Relaxed structures from a DFT study of an O vacancy near the interface of HfO2 on Si(001)

They can include metastable forms and reference structures, such as a clean host or a free molecule. Learned potentials proposed many of the starting structures, and made any amorphous part.

A reaction's end (H5Hf39O89Si104, charge +1), relaxed in r2SCAN:
237
Lattice="10.8885 0 0 0 10.8885 0 -0.3885 -0.5417 31.6355" pbc="T T T"
O 1.238 9.272 0.145
O 1.15 4.08 0.253
Si 7.587 8.316 0.366
Si 0.119 10.449 0.406
Si 5.306 10.651 0.417
Si 2.386 3.029 0.511
Si 7.39 3.13 0.715
Si 5.775 4.926 0.717
Si 10.852 5.142 0.655
Si 2.328 8.166 0.665
Si 1.211 1.265 1.661
Si 9.27 9.425 1.661
Si 6.485 1.278 1.811
Si 9.259 3.971 1.889
Si 3.926 4.053 1.919
Si 6.646 6.738 1.885
Si 3.867 9.442 1.855
Si 1.106 6.689 1.971
Si 10.673 2.539 3.109
Si 7.95 10.799 3.081
Si 2.497 -0.048 3.158
Si 5.217 8.059 3.202
Si 10.564 8.089 3.17
Si 5.159 2.587 3.254
Si 2.534 5.374 3.266
Si 7.998 5.401 3.269
Si 9.294 1.235 4.5
Si 1.124 3.945 4.504
Si 6.567 3.99 4.539
Si 6.599 9.448 4.499
Si 1.091 9.454 4.487
Si 3.817 1.246 4.603
Si 3.853 6.738 4.601
Si 9.322 6.737 4.625
Si 2.451 2.616 5.919
Si 7.935 2.609 5.866
Si 5.198 5.332 5.915
Si 10.686 5.323 5.897
Si 2.444 8.092 5.885
Si 7.912 8.089 5.912
Si 5.221 10.769 5.891
Si 10.625 10.775 5.884
Si 1.085 1.249 7.247
Si 9.289 3.97 7.227
Si 6.552 6.708 7.247
Si 3.832 9.419 7.235
Si 6.569 1.253 7.251
Si 3.822 3.974 7.275
Si 1.128 6.696 7.269
Si 9.276 9.427 7.276
Si 2.461 -0.115 8.573
Si 7.908 -0.11 8.634
Si 5.189 2.598 8.613
Si 10.623 2.611 8.6
Si 2.47 5.332 8.646
Si 7.919 5.334 8.567
Si 5.166 8.04 8.596
Si 10.627 8.044 8.618
Si 6.564 3.989 9.935
Si 1.123 9.415 9.947
Si 3.797 1.224 9.951
Si 9.277 1.264 9.975
Si 1.079 3.955 9.982
Si 3.842 6.687 9.995
Si 9.251 6.67 9.959
Si 6.515 9.393 9.961
Si 5.128 -0.155 11.311
Si 10.66 -0.106 11.3
Si 2.439 2.57 11.321
Si 7.913 2.647 11.304
Si 5.21 5.308 11.331
Si 10.588 5.311 11.332
Si 7.857 8.002 11.309
Si 2.461 8.053 11.322
Si 6.494 1.276 12.561
Si 3.826 3.923 12.638
Si 1.083 6.68 12.64
Si 9.256 9.397 12.559
Si 1.097 1.228 12.738
Si 9.237 3.976 12.746
Si 3.795 9.379 12.739
Si 6.534 6.648 12.75
Si 7.881 -0.086 13.807
Si 2.459 5.287 13.948
Si 10.57 8.046 13.942
Si 5.157 2.546 14.011
Si 2.447 -0.143 14.125
Si 10.63 2.626 14.086
Si 5.143 7.989 14.102
Si 7.878 5.301 14.174
Si 6.598 9.47 15.201
Si 9.145 1.231 15.261
Si 1.157 3.98 15.422
Si 3.742 6.586 15.446
Si 9.343 6.686 15.43
Si 1.034 9.327 15.383
Si 3.847 1.199 15.483
Si 6.444 3.885 15.476
Si 8.042 8.264 16.549
Si 10.291 10.558 16.53
Si 4.564 4.708 16.646
Si 1.912 7.519 16.593
Si 5.484 -0.021 16.706
Si 7.601 2.263 16.721
Si 2.888 2.977 16.698
Si 0.265 5.78 16.659
O 9.152 9.456 17.23
O 6.559 1.097 17.299
O 6.947 7.57 17.54
H 8.29 2.866 17.891
O 10.659 0.441 17.954
H 2.205 7.888 18.002
O 4.981 9.946 17.986
O 0.009 5.383 18.204
O 2.576 2.585 18.306
O 4.748 4.972 18.357
H 4.25 5.766 18.607
Hf 6.043 8.296 19.171
Hf 9.358 10.331 19.317
Hf 1.136 1.528 19.392
O 7.822 9.115 19.484
O 1.759 10.412 19.492
O 3.994 7.934 19.594
O -0.238 2.874 19.74
Hf 3.722 10.132 19.727
O 8.184 0.969 19.915
O 8.694 6.171 19.913
O 4.416 1.16 19.969
Hf 10.235 4.891 19.994
O 6.107 3.084 20.13
Hf 4.053 3.303 20.207
O 10.195 8.816 20.331
O 2.602 4.697 20.51
O 5.57 9.832 20.636
Hf 7.003 4.97 20.657
O 6.612 7.121 20.655
O 10.619 0.456 20.751
Hf 6.351 0.999 20.827
O 8.663 3.817 20.774
O 2.156 2.078 21.034
O 4.948 5.161 21.103
Hf 3.416 6.728 21.214
Hf 8.477 7.915 21.194
Hf 9.334 2.03 21.437
Hf 0.928 9.673 21.504
O 0.454 5.358 21.566
O 1.607 7.741 21.608
O 3.012 10.153 21.638
O 7.677 10.006 21.94
O 7.427 1.997 22.258
O 4.079 3.003 22.252
Hf 1.78 3.897 22.314
O 4.553 7.778 22.347
O 9.218 6.427 22.454
O -0.096 2.896 22.559
O 7.017 4.947 22.618
O 5.311 0.575 22.674
Hf 3.269 0.951 22.764
Hf 5.785 9.241 22.843
O 10.272 8.822 22.869
O 3.116 5.55 22.978
Hf 0.247 6.84 23.028
O 7.494 8.039 23.236
O 1.171 -0.142 23.264
Hf 5.063 4.624 23.293
O 9.372 0.822 23.396
O 2.142 2.347 23.711
Hf 8.71 9.84 23.747
Hf 0.309 1.576 24.124
O 0.94 5.122 24.093
Hf 7.949 6.103 24.094
Hf 6.841 1.569 24.164
O 1.706 7.816 24.36
O 3.393 -0.173 24.501
O 5.961 3.293 24.456
O 5.836 6.073 24.547
O 6.76 10.437 24.464
O 5.053 8.674 24.788
O 10.013 6.734 24.868
Hf 2.672 6.093 25.016
O 3.737 4.357 25.123
O 8.62 4.5 25.278
Hf 1.724 9.659 25.292
O 0.339 2.954 25.57
O 5.221 1.384 25.682
O 8.924 9.696 25.734
O 0.81 0.49 25.813
O 8.079 1.598 25.787
Hf -0.284 4.889 25.817
O 7.739 7.158 25.868
Hf 4.823 10.339 25.963
Hf 5.756 7.33 26.133
Hf 4.48 3.083 26.423
O 3.74 6.943 26.514
O 1.489 5.767 26.61
Hf 9.505 7.853 26.614
O 0.414 8.814 26.731
O 3.087 9.58 26.809
Hf 7.902 3.343 26.923
O 6.047 4.244 26.932
O 6.27 9.244 27.096
Hf 8.082 -0.097 27.362
Hf 0.564 1.904 27.391
O 2.603 2.757 27.351
O 9.881 3.471 27.398
O 9.969 6.076 27.552
O 9.886 0.583 27.881
O 4.562 0.34 27.995
O 7.17 1.723 28.06
O 6.194 6.773 28.12
Hf 2.499 6.778 28.204
O 8.981 8.981 28.239
O 1.497 0.303 28.582
O 3.796 5.319 28.643
Hf -0.014 9.805 28.729
O 4.825 2.979 28.776
O 7.909 4.355 28.793
Hf 5.957 4.934 28.924
Hf 3.153 10.009 28.868
O 1.658 8.551 29.037
O 0.644 3.055 29.107
Hf 10.236 4.713 29.058
O 4.296 8.352 29.148
O 6.972 -0.438 29.241
Hf 2.624 3.673 29.171
O 1.333 5.447 29.233
Hf 6.306 8.502 29.213
Hf 5.714 1.197 29.323
O 7.426 7.305 30.465
O 10.217 10.303 30.532
O 4.396 -0.105 30.614
O 2.816 2.428 30.736
O 5.317 4.85 30.803
H 7.215 2.262 30.862
O 9.802 5.157 30.928
H 2.599 6.957 31.143
O 6.018 8.948 31.541

A reaction's end (H5Hf39O89Si104, charge +1), relaxed in HSE06:
237
Lattice="10.8885 0 0 0 10.8885 0 -0.3885 -0.5417 31.6355" pbc="T T T"
O 1.34 9.369 0.187
O 1.198 4.151 0.296
Si 7.64 8.394 0.402
Si 0.168 10.493 0.418
Si 5.363 10.713 0.447
Si 2.413 3.082 0.559
Si 5.837 4.977 0.742
Si 10.879 5.194 0.665
Si 2.393 8.234 0.716
Si 7.45 3.188 0.766
Si 1.241 1.327 1.693
Si 9.33 9.491 1.706
Si 6.537 1.343 1.86
Si 9.312 4.038 1.938
Si 3.981 4.116 1.941
Si 6.699 6.805 1.906
Si 3.932 9.513 1.9
Si 1.142 6.756 1.985
Si 8.02 -0.007 3.121
Si 2.557 0.032 3.187
Si 10.734 2.616 3.154
Si 5.29 8.136 3.239
Si 10.63 8.164 3.211
Si 5.222 2.669 3.294
Si 2.595 5.456 3.283
Si 8.059 5.485 3.299
Si 9.362 1.319 4.547
Si 1.198 4.028 4.535
Si 1.162 9.536 4.523
Si 6.673 9.528 4.534
Si 3.878 1.33 4.637
Si 6.637 4.078 4.574
Si 3.92 6.821 4.63
Si 9.387 6.817 4.662
Si 5.298 -0.027 5.92
Si 10.707 -0.022 5.924
Si 8.013 2.706 5.906
Si 10.766 5.413 5.928
Si 2.526 8.186 5.921
Si 7.993 8.182 5.948
Si 2.53 2.71 5.956
Si 5.283 5.435 5.951
Si 1.168 1.346 7.291
Si 6.647 1.349 7.282
Si 3.912 4.073 7.3
Si 9.377 4.067 7.266
Si 1.212 6.789 7.3
Si 6.643 6.813 7.296
Si 3.917 9.518 7.273
Si 9.358 9.519 7.309
Si 2.558 -0.005 8.618
Si 5.282 2.71 8.643
Si 10.719 2.72 8.646
Si 8.026 5.444 8.614
Si 10.719 8.146 8.648
Si 5.263 8.16 8.644
Si 7.997 -0.007 8.66
Si 2.572 5.437 8.67
Si 3.894 1.353 9.993
Si 9.363 1.365 10.001
Si 1.201 4.064 10.018
Si 6.662 4.098 9.965
Si 3.943 6.793 10.025
Si 9.372 6.776 10.014
Si 1.214 9.516 9.976
Si 6.609 9.527 10.014
Si -0.129 0.011 11.321
Si 8.014 2.758 11.33
Si 7.958 8.116 11.336
Si 2.566 8.163 11.345
Si 5.239 0.019 11.369
Si 2.552 2.696 11.387
Si -0.131 5.434 11.384
Si 5.314 5.418 11.363
Si 9.357 9.517 12.573
Si 6.583 1.47 12.66
Si 3.949 4.056 12.716
Si 9.394 4.065 12.729
Si 1.27 6.784 12.733
Si 3.878 9.53 12.73
Si 1.192 1.339 12.773
Si 6.637 6.761 12.773
Si 7.99 0.056 13.813
Si 10.703 8.174 13.934
Si -0.142 2.736 14.135
Si 2.681 5.421 14.113
Si 8.05 5.388 14.119
Si 5.212 8.141 14.066
Si 2.538 -0.026 14.155
Si 5.271 2.768 14.173
Si 6.654 9.619 15.153
Si 9.234 1.335 15.297
Si 9.496 6.767 15.368
Si 1.125 9.424 15.415
Si 3.939 1.302 15.528
Si 1.282 4.093 15.48
Si 6.688 4.125 15.6
Si 3.977 6.799 15.6
Si 8.082 8.3 16.366
Si 10.301 10.579 16.535
Si 2.007 7.625 16.642
Si 5.525 0.016 16.746
Si 0.347 5.869 16.713
Si 7.683 2.326 16.783
Si 2.852 2.932 16.82
Si 5.846 5.962 16.95
H 3.918 3.962 17.101
O 6.854 7.392 17.151
O 9.139 9.444 17.153
O 6.594 1.168 17.282
O 10.56 0.385 18.009
H 8.377 2.822 17.994
H 2.193 8.061 18.044
O 4.994 9.911 17.956
O -0.045 5.43 18.216
O 2.407 2.41 18.324
O 5.726 5.822 18.579
Hf 5.937 8.019 19.159
O 7.725 8.89 19.266
Hf 9.207 10.22 19.286
Hf 1.002 1.416 19.44
O 1.669 10.32 19.503
O 3.89 7.904 19.611
Hf 3.652 10.013 19.701
O 10.56 2.832 19.765
O 8.057 0.865 19.877
O 8.537 6.121 19.854
O 4.317 1.051 19.962
Hf 10.093 4.844 19.963
O 5.948 3.005 20.053
Hf 3.919 3.147 20.303
O 10.102 8.742 20.277
O 2.482 4.561 20.517
Hf 6.822 4.933 20.5
O 5.506 9.703 20.585
O 10.483 0.375 20.745
O 8.495 3.751 20.665
Hf 6.228 0.892 20.782
O 6.513 7.154 20.82
O 2.074 1.975 21.063
O 4.811 5.052 21.091
Hf 3.31 6.607 21.171
Hf 8.416 7.838 21.194
Hf 9.205 1.982 21.383
O 0.326 5.268 21.539
Hf 0.837 9.576 21.466
O 1.502 7.639 21.577
O 2.92 10.061 21.612
O 7.673 9.818 21.827
O 7.304 1.901 22.197
O 4.038 2.857 22.288
Hf 1.629 3.809 22.311
O 4.394 7.674 22.348
O 9.134 6.34 22.421
O 6.901 4.915 22.529
O 5.224 0.417 22.628
O -0.239 2.813 22.555
Hf 3.173 0.827 22.768
O 10.183 8.718 22.817
Hf 5.72 9.075 22.759
O 3.023 5.437 22.951
Hf 0.158 6.759 23.011
O 1.073 -0.246 23.247
Hf 5.005 4.535 23.265
O 7.44 7.956 23.276
O 9.24 0.75 23.372
O 2.02 2.246 23.676
Hf 8.625 9.747 23.72
Hf 7.847 6 24.047
Hf 0.199 1.472 24.099
Hf 6.774 1.479 24.122
O 0.86 5.036 24.067
O 5.942 3.227 24.434
O 1.623 7.726 24.351
O 6.715 10.346 24.371
O 3.293 -0.268 24.506
O 5.746 5.995 24.529
O 9.932 6.646 24.845
O 5.001 8.599 24.763
Hf 2.611 6 24.973
O 3.671 4.259 25.103
O 8.556 4.409 25.235
Hf 1.65 9.566 25.295
O 0.253 2.853 25.549
O 5.142 1.302 25.612
O 8.878 9.602 25.703
O 0.725 0.395 25.79
O 7.997 1.506 25.763
Hf 10.523 4.796 25.789
O 7.665 7.03 25.865
Hf 4.763 10.256 25.927
Hf 5.694 7.257 26.122
Hf 4.411 2.995 26.401
O 3.669 6.845 26.491
O 1.42 5.669 26.562
Hf 9.424 7.764 26.588
O 0.356 8.706 26.743
O 3.047 9.495 26.804
Hf 7.824 3.279 26.886
O 5.964 4.171 26.913
O 6.234 9.191 27.052
Hf 8.032 -0.148 27.326
O 2.539 2.689 27.344
Hf 0.506 1.822 27.372
O 9.804 3.387 27.373
O 9.91 5.986 27.522
O 9.839 0.495 27.87
O 4.509 0.3 27.966
O 7.119 1.679 28.028
Hf 2.366 6.67 28.143
O 6.132 6.727 28.131
O 8.918 8.905 28.218
O 1.447 0.217 28.556
O 3.704 5.276 28.678
Hf -0.058 9.726 28.714
O 4.758 2.934 28.773
O 7.843 4.31 28.753
Hf 3.132 9.932 28.846
Hf 5.873 4.876 28.902
Hf 10.129 4.627 29.041
O 1.65 8.464 29.01
O 0.564 2.977 29.09
O 6.949 -0.46 29.192
Hf 2.537 3.612 29.165
O 1.235 5.363 29.191
O 4.37 8.42 29.235
Hf 6.356 8.472 29.203
Hf 5.658 1.151 29.292
O 7.486 7.371 30.512
O 10.229 10.25 30.534
O 4.436 -0.046 30.654
O 2.786 2.439 30.762
O 5.378 4.846 30.814
H 7.266 2.304 30.92
O 9.798 5.122 30.924
H 2.657 7.018 31.195
O 6.086 9.023 31.594

A reaction's end (H5Hf39O89Si104, charge +1), relaxed in HSE06:
237
Lattice="10.8885 0 0 0 10.8885 0 -0.3885 -0.5417 31.6355" pbc="T T T"
O 1.329 9.362 0.178
O 1.192 4.152 0.281
Si 7.637 8.385 0.404
Si 0.159 10.489 0.421
Si 5.359 10.704 0.434
Si 2.395 3.073 0.566
Si 5.826 4.972 0.742
Si 10.865 5.187 0.654
Si 2.382 8.228 0.711
Si 7.436 3.182 0.765
Si 1.227 1.321 1.7
Si 9.321 9.486 1.706
Si 6.525 1.334 1.853
Si 9.302 4.032 1.935
Si 3.967 4.11 1.938
Si 6.687 6.8 1.906
Si 3.923 9.509 1.892
Si 1.126 6.75 1.975
Si 8.007 -0.014 3.119
Si 2.549 0.026 3.188
Si 10.72 2.612 3.159
Si 5.277 8.132 3.238
Si 10.619 8.157 3.208
Si 5.209 2.661 3.287
Si 2.578 5.45 3.276
Si 8.047 5.479 3.299
Si 9.346 1.312 4.546
Si 1.187 4.025 4.537
Si 1.151 9.529 4.52
Si 6.661 9.524 4.534
Si 3.869 1.326 4.639
Si 6.622 4.069 4.569
Si 3.903 6.813 4.625
Si 9.375 6.813 4.662
Si 5.287 -0.032 5.922
Si 10.693 -0.029 5.921
Si 7.997 2.698 5.903
Si 5.261 5.423 5.946
Si 10.754 5.41 5.93
Si 2.511 8.178 5.918
Si 7.982 8.178 5.95
Si 2.521 2.708 5.959
Si 1.155 1.341 7.284
Si 6.636 1.344 7.287
Si 3.897 4.07 7.316
Si 9.36 4.061 7.26
Si 1.198 6.787 7.304
Si 6.622 6.802 7.282
Si 3.902 9.51 7.268
Si 9.348 9.517 7.315
Si 2.542 -0.013 8.608
Si 10.703 2.712 8.636
Si 8.003 5.436 8.6
Si 5.246 8.146 8.633
Si 7.987 -0.009 8.671
Si 5.274 2.701 8.655
Si 2.551 5.439 8.685
Si 10.708 8.144 8.658
Si 3.878 1.334 9.989
Si 9.36 1.368 10.01
Si 1.167 4.059 10.018
Si 6.657 4.096 9.975
Si 3.93 6.798 10.036
Si 9.34 6.768 10
Si 1.208 9.519 9.985
Si 6.592 9.505 10.001
Si -0.133 0.013 11.334
Si 8.021 2.768 11.345
Si 7.935 8.102 11.333
Si 5.219 -0.022 11.357
Si 2.533 2.688 11.365
Si 5.3 5.415 11.369
Si 10.699 5.424 11.379
Si 2.562 8.179 11.364
Si 6.575 1.435 12.603
Si 9.341 9.504 12.56
Si 3.924 4.038 12.693
Si 1.219 6.784 12.685
Si 1.197 1.35 12.783
Si 9.362 4.085 12.797
Si 6.621 6.755 12.788
Si 3.882 9.524 12.79
Si 7.97 0.043 13.786
Si 10.683 8.166 13.923
Si 2.608 5.414 14.036
Si 5.26 2.703 14.098
Si 5.218 8.108 14.126
Si 2.557 0.027 14.198
Si -0.104 2.762 14.163
Si 7.977 5.397 14.197
Si 9.245 1.336 15.24
Si 6.675 9.611 15.17
Si 9.475 6.786 15.385
Si 1.125 9.444 15.375
Si 1.355 4.103 15.537
Si 3.879 6.716 15.544
Si 3.964 1.381 15.6
Si 6.532 4.058 15.572
Si 8.141 8.366 16.427
Si 10.358 -0.243 16.505
Si 1.986 7.645 16.598
Si 7.683 2.332 16.683
Si 0.351 5.891 16.683
Si 5.557 0.029 16.763
Si 3.128 3.206 16.929
Si 4.946 5.147 17.028
O 9.214 9.531 17.179
O 6.638 1.178 17.32
O 7.072 7.67 17.392
H 8.385 2.88 17.877
O 10.657 0.486 17.962
H 2.216 8.076 17.995
O 5.048 9.924 18.008
O 0.001 5.464 18.21
O 2.644 2.557 18.425
O 5.51 5.839 18.431
H 6.36 2.666 18.966
Hf 5.938 7.992 18.995
Hf 9.275 10.262 19.231
Hf 1.077 1.476 19.389
O 7.68 9.099 19.445
O 5.919 3.314 19.523
O 1.733 10.387 19.494
O 3.856 7.894 19.59
Hf 3.696 9.999 19.724
O 10.633 2.881 19.774
O 8.615 6.205 19.846
O 8.113 0.91 19.853
Hf 10.135 4.889 19.928
O 4.579 1.01 20.038
Hf 3.944 3.115 20.297
O 10.117 8.788 20.264
Hf 6.863 5.058 20.439
O 2.508 4.53 20.53
O 8.484 3.788 20.558
O 10.536 0.435 20.705
O 6.54 7.116 20.69
O 5.426 9.518 20.715
Hf 6.401 0.445 20.895
O 2.163 1.961 21.038
O 4.853 4.968 21.056
Hf 3.309 6.571 21.124
Hf 8.412 7.887 21.153
Hf 9.199 2.034 21.324
O 0.349 5.3 21.521
Hf 0.854 9.614 21.458
O 1.527 7.663 21.572
O 2.934 10.079 21.628
O 7.579 9.904 21.919
O 7.269 1.872 22.104
O 4.165 2.793 22.285
Hf 1.617 3.818 22.303
O 9.145 6.38 22.406
O 4.415 7.536 22.366
O -0.254 2.821 22.545
O 6.93 4.97 22.467
O 5.262 0.32 22.719
Hf 3.223 0.835 22.781
O 10.158 8.752 22.797
O 3.042 5.374 22.934
Hf 5.642 8.98 22.872
Hf 0.164 6.787 23.001
O 1.07 -0.246 23.241
Hf 5.061 4.509 23.244
O 7.423 7.963 23.238
O 9.201 0.749 23.377
O 2.024 2.249 23.638
Hf 8.61 9.742 23.769
O 0.863 5.038 24.041
Hf 7.867 6.005 24.03
Hf 0.196 1.461 24.076
Hf 6.783 1.465 24.076
O 1.645 7.714 24.349
O 6.122 3.262 24.367
O 3.297 -0.27 24.519
O 5.771 5.99 24.523
O 6.706 10.325 24.517
O 9.946 6.654 24.834
O 4.944 8.568 24.797
Hf 2.633 5.965 24.95
O 3.719 4.22 25.102
O 8.571 4.426 25.214
Hf 1.667 9.552 25.308
O 0.267 2.842 25.529
O 5.109 1.362 25.56
O 8 1.496 25.749
O 8.933 9.604 25.716
O 0.719 0.383 25.775
Hf 10.532 4.783 25.772
O 7.673 7.064 25.835
Hf 4.802 10.286 25.924
Hf 5.697 7.23 26.146
Hf 4.362 2.974 26.47
O 1.429 5.64 26.536
O 3.671 6.806 26.487
Hf 9.441 7.749 26.595
Hf 7.799 3.269 26.827
O 0.378 8.678 26.751
O 3.075 9.482 26.8
O 5.939 4.159 26.907
O 6.23 9.168 27.06
Hf 8.033 -0.151 27.315
O 9.783 3.365 27.338
Hf 0.484 1.807 27.362
O 2.502 2.684 27.372
O 9.909 5.965 27.504
O 4.518 0.316 27.936
O 9.835 0.479 27.872
O 7.11 1.674 28.004
Hf 2.348 6.647 28.127
O 6.137 6.707 28.135
O 8.924 8.888 28.217
O 1.446 0.203 28.541
O 7.838 4.294 28.727
O 3.68 5.255 28.68
Hf -0.053 9.714 28.725
O 4.747 2.923 28.778
Hf 3.142 9.919 28.828
Hf 5.866 4.855 28.902
Hf 10.079 4.598 29.025
O 1.663 8.454 29.006
O 0.519 2.959 29.089
O 6.955 -0.463 29.181
Hf 2.485 3.61 29.192
O 1.204 5.35 29.173
O 4.387 8.423 29.233
Hf 6.369 8.465 29.208
Hf 5.668 1.145 29.289
O 7.495 7.36 30.514
O 10.225 10.252 30.533
O 4.441 -0.052 30.635
O 2.762 2.419 30.764
O 5.379 4.838 30.81
H 7.242 2.303 30.912
O 9.779 5.101 30.91
H 2.646 7.014 31.189
O 6.085 9.015 31.578
